Relaxed structures: R-3m RbLuS2(10-14) on P63/mmc WSe2(0001)

3 cells of RbLuS2(10-14) on 11 of WSe2(0001), with [20-2-1] along [5-4-10]; the film is strained by +2.2% and −3.4% in the plane and +0.6% along its normal. The learned potential PET-MAD placed the film on the substrate, for up to three pairs of terminations. DFT then relaxed up to 6 Å on each side of the interface, with the rest of the substrate held and the rest of the film rigid, and the same atoms of each slab alone.

The interface (21 Lu, 21 Rb, 42 S, 88 Se and 44 W atoms), relaxed in r2SCAN+rVV10:
216
Lattice="-1.6497 8.5719 0 -11.5476 -2.8573 0 0 0 57.6" pbc="T T F"
Se -9.892 -1.912 6.502
Se -11.541 0.946 6.502
Se -8.242 0.946 6.502
Se -4.943 0.946 6.502
Se -1.643 0.946 6.502
Se -9.892 3.803 6.502
Se -6.592 3.803 6.502
Se -3.293 3.803 6.502
Se -8.242 6.66 6.502
Se -4.943 6.66 6.502
Se -1.643 6.66 6.502
W -11.544 -0.959 8.166
W -8.245 -0.959 8.166
W -4.945 -0.959 8.166
W -9.894 1.898 8.166
W -6.595 1.898 8.166
W -3.296 1.898 8.166
W -11.544 4.755 8.166
W -8.245 4.755 8.166
W -4.945 4.755 8.166
W -1.646 4.755 8.166
W -3.296 7.613 8.166
Se -9.894 -1.912 9.826
Se -11.544 0.945 9.826
Se -8.245 0.945 9.826
Se -4.945 0.945 9.826
Se -1.646 0.945 9.826
Se -9.894 3.803 9.826
Se -6.595 3.802 9.826
Se -3.296 3.802 9.826
Se -8.245 6.66 9.826
Se -4.945 6.66 9.826
Se -1.646 6.66 9.826
Se -11.548 -0.952 13.142
Se -8.248 -0.952 13.142
Se -4.949 -0.952 13.142
Se -9.898 1.905 13.142
Se -6.599 1.905 13.142
Se -3.299 1.905 13.142
Se -11.548 4.762 13.142
Se -8.248 4.762 13.142
Se -4.949 4.762 13.142
Se -1.65 4.762 13.142
Se -3.299 7.619 13.142
W -9.898 -1.905 14.808
W -11.548 0.952 14.808
W -8.248 0.952 14.808
W -4.949 0.952 14.808
W -1.65 0.952 14.808
W -9.898 3.81 14.808
W -6.599 3.81 14.808
W -3.299 3.81 14.808
W -8.248 6.667 14.808
W -4.949 6.667 14.808
W -1.65 6.667 14.808
Se -11.548 -0.952 16.474
Se -8.248 -0.952 16.474
Se -4.949 -0.952 16.474
Se -9.898 1.905 16.474
Se -6.599 1.905 16.474
Se -3.299 1.905 16.474
Se -11.548 4.762 16.474
Se -8.248 4.762 16.474
Se -4.949 4.762 16.474
Se -1.65 4.762 16.474
Se -3.299 7.619 16.474
Se -9.898 -1.905 19.684
Se -11.548 0.952 19.684
Se -8.248 0.952 19.684
Se -4.949 0.952 19.684
Se -1.65 0.952 19.684
Se -9.898 3.81 19.684
Se -6.599 3.81 19.684
Se -3.299 3.81 19.684
Se -8.248 6.667 19.684
Se -4.949 6.667 19.684
Se -1.65 6.667 19.684
W -11.548 -0.952 21.35
W -8.248 -0.952 21.35
W -4.949 -0.952 21.35
W -9.898 1.905 21.35
W -6.599 1.905 21.35
W -3.299 1.905 21.35
W -11.548 4.762 21.35
W -8.248 4.762 21.35
W -4.949 4.762 21.35
W -1.65 4.762 21.35
W -3.299 7.619 21.35
Se -9.898 -1.905 23.016
Se -11.548 0.952 23.016
Se -8.248 0.952 23.016
Se -4.949 0.952 23.016
Se -1.65 0.952 23.016
Se -9.898 3.81 23.016
Se -6.599 3.81 23.016
Se -3.299 3.81 23.016
Se -8.248 6.667 23.016
Se -4.949 6.667 23.016
Se -1.65 6.667 23.016
Se -4.971 -0.952 26.279
Se -11.552 -0.944 26.293
Se -8.262 -0.949 26.302
Se -9.912 1.914 26.305
Se -6.622 1.908 26.287
Se -3.313 1.907 26.273
Se -11.565 4.773 26.294
Se -8.275 4.77 26.29
Se -4.969 4.77 26.274
Se -1.658 4.771 26.287
Se -3.315 7.629 26.276
W -4.962 0.954 27.941
W -1.665 0.96 27.945
W -6.618 3.82 27.945
W -3.319 3.813 27.934
W -4.966 6.677 27.943
W -9.913 -1.901 27.969
W -11.564 0.956 27.961
W -8.261 0.954 27.966
W -9.92 3.825 27.967
W -8.258 6.668 27.963
W -1.676 6.681 27.953
Se -11.569 -0.951 29.631
Se -8.252 -0.953 29.637
Se -4.953 -0.941 29.619
Se -9.912 1.916 29.628
Se -6.597 1.914 29.609
Se -3.316 1.908 29.604
Se -11.583 4.766 29.632
Se -8.261 4.764 29.63
Se -4.964 4.772 29.6
Se -1.683 4.771 29.608
Se -3.328 7.635 29.615
Rb -11.731 1.537 32.78
Rb -7.908 2.505 32.813
Rb -4.032 3.462 32.78
S -6.401 5.636 32.84
S -10.229 4.677 32.891
S -2.532 6.559 32.904
S -9.379 -0.49 33.344
S -5.517 0.471 33.334
S -1.67 1.405 33.329
Lu -12.543 5.813 33.332
Lu -8.702 6.787 33.322
Lu -4.843 7.724 33.322
S -12.547 5.858 35.894
S -8.694 6.814 35.886
S -4.85 7.761 35.885
Lu -9.372 -0.445 36.03
Lu -5.522 0.51 36.024
Lu -1.674 1.46 36.025
Rb -10.204 3.758 36.017
Rb -6.353 4.709 35.993
Rb -2.501 5.664 36.026
S -11.686 0.801 36.257
S -7.836 1.756 36.258
S -3.985 2.709 36.257
S -9.346 -0.56 38.721
S -5.497 0.392 38.721
S -1.648 1.345 38.721
Lu -11.657 0.72 38.973
Lu -7.808 1.673 38.973
Lu -3.959 2.625 38.973
Rb -12.484 5.006 38.973
Rb -8.635 5.959 38.973
Rb -4.785 6.911 38.973
S -10.12 2.955 39.225
S -6.27 3.907 39.225
S -2.421 4.859 39.225
S -11.598 0.665 41.671
S -7.749 1.617 41.671
S -3.9 2.57 41.671
Rb -9.237 -1.388 41.923
Rb -5.388 -0.436 41.923
Rb -1.539 0.517 41.923
Lu -10.06 2.898 41.923
Lu -6.211 3.85 41.923
Lu -2.361 4.803 41.923
S -12.372 4.18 42.175
S -8.522 5.132 42.175
S -4.673 6.085 42.175
S -10.001 2.842 44.621
S -6.152 3.795 44.621
S -2.303 4.747 44.621
Rb -11.489 -0.163 44.874
Rb -7.64 0.789 44.874
Rb -3.791 1.742 44.874
Lu -12.312 4.123 44.873
Lu -8.463 5.076 44.873
Lu -4.613 6.028 44.873
S -9.125 -2.215 45.126
S -5.276 -1.262 45.126
S -1.426 -0.31 45.126
S -12.292 4.037 47.602
S -8.443 4.989 47.602
S -4.593 5.942 47.602
Lu -10.755 6.249 47.828
Lu -6.905 7.201 47.828
Lu -3.056 8.153 47.828
S -11.432 -0.987 47.943
S -7.583 -0.035 47.943
S -3.734 0.918 47.943
Rb -9.935 2.048 47.852
Rb -6.085 3.001 47.852
Rb -2.236 3.953 47.852
Lu -11.432 -0.924 50.514
Lu -7.583 0.029 50.514
Lu -3.734 0.981 50.514
S -10.762 6.308 50.528
S -6.913 7.26 50.528
S -3.064 8.213 50.528
S -9.88 1.17 51
S -6.031 2.123 51
S -2.181 3.075 51
Rb -12.255 3.305 51.089
Rb -8.406 4.258 51.089
Rb -4.556 5.21 51.089

The strained slab of R-3m RbLuS2(10-14) alone (21 Lu, 21 Rb and 42 S atoms), relaxed in r2SCAN+rVV10:
84
Lattice="-1.6497 8.5719 0 -11.5476 -2.8573 0 0 0 32" pbc="T T F"
Rb -11.745 1.549 6.84
Rb -7.897 2.498 6.82
Rb -4.047 3.452 6.833
S -10.258 4.654 6.936
S -6.409 5.608 6.934
S -2.561 6.561 6.933
S -9.381 -0.507 7.41
S -5.533 0.446 7.41
S -1.683 1.399 7.411
Lu -12.559 5.792 7.425
Lu -8.709 6.744 7.425
Lu -4.861 7.697 7.425
S -12.558 5.845 9.981
S -8.709 6.798 9.981
S -4.86 7.751 9.981
Lu -9.384 -0.452 10.111
Lu -5.535 0.501 10.111
Lu -1.686 1.453 10.111
Rb -10.209 3.747 10.094
Rb -6.362 4.697 10.091
Rb -2.513 5.649 10.089
S -11.696 0.793 10.334
S -7.848 1.745 10.333
S -3.998 2.698 10.334
S -9.363 -0.563 12.804
S -5.513 0.39 12.804
S -1.664 1.342 12.804
Lu -11.674 0.718 13.057
Lu -7.824 1.67 13.057
Lu -3.975 2.623 13.057
Rb -12.5 5.004 13.057
Rb -8.651 5.956 13.057
Rb -4.802 6.908 13.057
S -10.136 2.952 13.309
S -6.287 3.904 13.309
S -2.438 4.857 13.309
S -11.615 0.662 15.755
S -7.766 1.615 15.755
S -3.916 2.567 15.755
Rb -9.254 -1.391 16.007
Rb -5.404 -0.438 16.007
Rb -1.555 0.514 16.007
Lu -10.076 2.896 16.007
Lu -6.227 3.848 16.007
Lu -2.378 4.8 16.007
S -12.388 4.177 16.259
S -8.539 5.13 16.259
S -4.69 6.082 16.259
S -10.018 2.84 18.705
S -6.168 3.792 18.705
S -2.319 4.745 18.705
Rb -11.505 -0.166 18.957
Rb -7.656 0.787 18.957
Rb -3.807 1.739 18.957
Lu -12.328 4.121 18.957
Lu -8.479 5.073 18.957
Lu -4.63 6.026 18.957
S -9.141 -2.217 19.209
S -5.292 -1.265 19.209
S -1.443 -0.312 19.209
S -12.308 4.034 21.686
S -8.459 4.987 21.686
S -4.61 5.939 21.686
Rb -9.951 2.046 21.936
Rb -6.102 2.998 21.936
Rb -2.253 3.95 21.936
Lu -10.771 6.246 21.912
Lu -6.922 7.199 21.912
Lu -3.073 8.151 21.912
S -11.449 -0.99 22.027
S -7.6 -0.037 22.027
S -3.751 0.915 22.027
Lu -11.449 -0.926 24.598
Lu -7.6 0.026 24.598
Lu -3.75 0.979 24.598
S -10.778 6.305 24.612
S -6.929 7.258 24.612
S -3.08 8.21 24.612
S -9.896 1.168 25.084
S -6.047 2.12 25.084
S -2.198 3.073 25.084
Rb -12.271 3.303 25.173
Rb -8.422 4.255 25.173
Rb -4.573 5.208 25.173
